Relaxed structures: Fm-3m Al(100) on C2/m Nb2Se(001)

9 cells of Al(100) on 3 of Nb2Se(001), with [02-1] along [1-30]; the film is strained by +3.5% and −2.4% in the plane and −0.3% along its normal. The learned potential PET-MAD placed the film on the substrate, for up to three pairs of terminations. DFT then relaxed up to 6 Å on each side of the interface, with the rest of the substrate held and the rest of the film rigid, and the same atoms of each slab alone.

The interface (Al54Nb48Se24), relaxed in r2SCAN+rVV10:
126
Lattice="-5.1396 -6.9977 0 5.1396 -6.9977 0 0 0 43.2" pbc="T T F"
Se -0.004 -12.761 7.31
Se -1.717 -5.763 7.31
Se 1.709 -5.763 7.31
Nb -1.718 -10.77 7.53
Nb 1.709 -10.77 7.53
Nb -0.004 -3.773 7.53
Se -3.43 -8.759 7.702
Se -0.004 -8.759 7.702
Se 3.423 -8.759 7.702
Nb -3.428 -6.512 9.353
Nb -0.002 -6.512 9.353
Nb 3.424 -6.512 9.353
Nb -0.004 -11.076 9.573
Nb -1.717 -4.078 9.573
Nb 1.71 -4.078 9.573
Nb -1.717 -8.777 9.762
Nb 1.709 -8.777 9.762
Nb -0.004 -1.779 9.762
Nb 0 -13.385 11.679
Nb -1.713 -6.387 11.679
Nb 1.713 -6.387 11.679
Nb -1.713 -11.154 11.87
Nb 1.713 -11.154 11.87
Nb 0 -4.156 11.87
Nb -3.426 -8.759 12.084
Nb 0 -8.759 12.084
Nb 3.426 -8.759 12.084
Se -3.426 -6.427 13.669
Se 0 -6.427 13.669
Se 3.426 -6.427 13.669
Se -1.713 -9.424 14.073
Se 1.713 -9.424 14.073
Se 0 -2.426 14.073
Nb 0 -11.425 14.234
Nb -1.713 -4.428 14.234
Nb 1.713 -4.428 14.234
Nb -1.713 -10.387 16.52
Nb 1.713 -10.387 16.52
Nb 0 -3.39 16.52
Se 0 -12.389 16.681
Se -1.713 -5.391 16.681
Se 1.713 -5.391 16.681
Se -3.426 -8.388 17.085
Se 0 -8.388 17.085
Se 3.426 -8.388 17.085
Nb -3.426 -6.056 18.67
Nb 0 -6.056 18.67
Nb 3.426 -6.056 18.67
Nb 0 -10.659 18.884
Nb -1.713 -3.661 18.884
Nb 1.713 -3.661 18.884
Nb -1.711 -8.426 19.096
Nb 1.714 -8.43 19.095
Nb -0.003 -1.429 19.095
Nb 1.726 -5.98 20.936
Nb -0.003 -12.965 20.972
Nb -1.731 -5.979 20.973
Nb 1.716 -10.752 21.206
Nb -1.699 -10.731 21.191
Nb -0.017 -3.75 21.189
Nb -3.442 -8.355 21.355
Nb 0.024 -8.384 21.375
Nb 3.424 -8.385 21.382
Se 0.016 -6.048 22.917
Se -3.455 -5.976 22.968
Se 3.433 -5.997 22.954
Se -1.73 -8.965 23.322
Se 1.746 -9.088 23.361
Nb 1.714 -4.009 23.429
Se -0.015 -2.039 23.38
Nb -0.073 -10.992 23.74
Nb -1.652 -4.125 23.738
Al -1.766 -6.462 25.84
Al 0.458 -4.834 25.812
Al -0.527 -12.837 25.893
Al 1.692 -11.197 25.947
Al -2.203 -10.566 25.869
Al 0.01 -8.913 25.911
Al -3.957 -8.135 25.949
Al 2.197 -7.197 25.939
Al -1.237 -2.566 26.018
Al -1.987 -8.506 27.829
Al 0.227 -6.855 27.824
Al 1.95 -9.222 27.908
Al 4.261 -7.669 27.911
Al -3.716 -6.141 27.897
Al 2.557 -5.351 27.924
Al 0.835 -3.04 27.909
Al -0.288 -10.839 27.959
Al -1.46 -4.571 27.962
Al -0.6 -12.752 29.895
Al 1.695 -11.194 29.905
Al -2.313 -10.387 29.88
Al -0.022 -8.827 29.862
Al -4.03 -8.066 29.851
Al 2.266 -7.311 29.863
Al -1.74 -6.552 29.869
Al 0.559 -4.993 29.877
Al -1.151 -2.627 29.883
Al -0.307 -10.799 31.901
Al 1.978 -9.244 31.901
Al -2.02 -8.466 31.901
Al 4.262 -7.689 31.901
Al 0.264 -6.911 31.901
Al -3.733 -6.134 31.901
Al 2.549 -5.356 31.901
Al -1.449 -4.579 31.901
Al 0.835 -3.023 31.901
Al -0.596 -12.743 33.904
Al 1.689 -11.188 33.904
Al -2.309 -10.41 33.904
Al -0.025 -8.855 33.904
Al -4.022 -8.078 33.904
Al 2.26 -7.3 33.904
Al -1.738 -6.523 33.904
Al 0.546 -4.968 33.904
Al -1.167 -2.635 33.904
Al -0.308 -10.801 35.928
Al 1.976 -9.246 35.928
Al -2.021 -8.468 35.928
Al 4.26 -7.691 35.928
Al 0.263 -6.913 35.928
Al -3.735 -6.136 35.928
Al 2.547 -5.358 35.928
Al -1.45 -4.581 35.928
Al 0.834 -3.026 35.928

The strained slab of Fm-3m Al(100) alone (Al54), relaxed in r2SCAN+rVV10:
54
Lattice="-5.1396 -6.9977 0 5.1396 -6.9977 0 0 0 24" pbc="T T F"
Al -0.585 -12.743 6.99
Al 1.699 -11.188 6.99
Al -2.298 -10.411 6.99
Al -0.014 -8.855 6.99
Al -4.011 -8.078 6.99
Al 2.27 -7.301 6.99
Al -1.727 -6.523 6.99
Al 0.557 -4.968 6.99
Al -1.156 -2.635 6.99
Al -0.299 -10.799 9.007
Al 1.985 -9.244 9.007
Al -2.012 -8.467 9.007
Al 4.27 -7.689 9.007
Al 0.272 -6.912 9.007
Al -3.725 -6.134 9.007
Al 2.556 -5.357 9.007
Al -1.441 -4.579 9.007
Al 0.843 -3.024 9.007
Al -0.584 -12.743 10.964
Al 1.7 -11.188 10.964
Al -2.297 -10.411 10.964
Al -0.013 -8.856 10.964
Al -4.011 -8.078 10.964
Al 2.271 -7.301 10.964
Al -1.726 -6.523 10.964
Al 0.558 -4.968 10.964
Al -1.155 -2.636 10.964
Al -0.298 -10.799 13.005
Al 1.986 -9.244 13.005
Al -2.011 -8.466 13.005
Al 4.27 -7.689 13.005
Al 0.273 -6.911 13.005
Al -3.724 -6.134 13.005
Al 2.557 -5.356 13.005
Al -1.44 -4.579 13.005
Al 0.844 -3.024 13.005
Al -0.587 -12.743 15.009
Al 1.697 -11.188 15.009
Al -2.3 -10.411 15.009
Al -0.016 -8.855 15.009
Al -4.013 -8.078 15.009
Al 2.268 -7.3 15.009
Al -1.729 -6.523 15.009
Al 0.555 -4.968 15.009
Al -1.158 -2.635 15.009
Al -0.299 -10.801 17.032
Al 1.985 -9.246 17.032
Al -2.013 -8.469 17.032
Al 4.269 -7.691 17.032
Al 0.272 -6.913 17.032
Al -3.726 -6.136 17.032
Al 2.556 -5.359 17.032
Al -1.442 -4.581 17.032
Al 0.843 -3.026 17.032
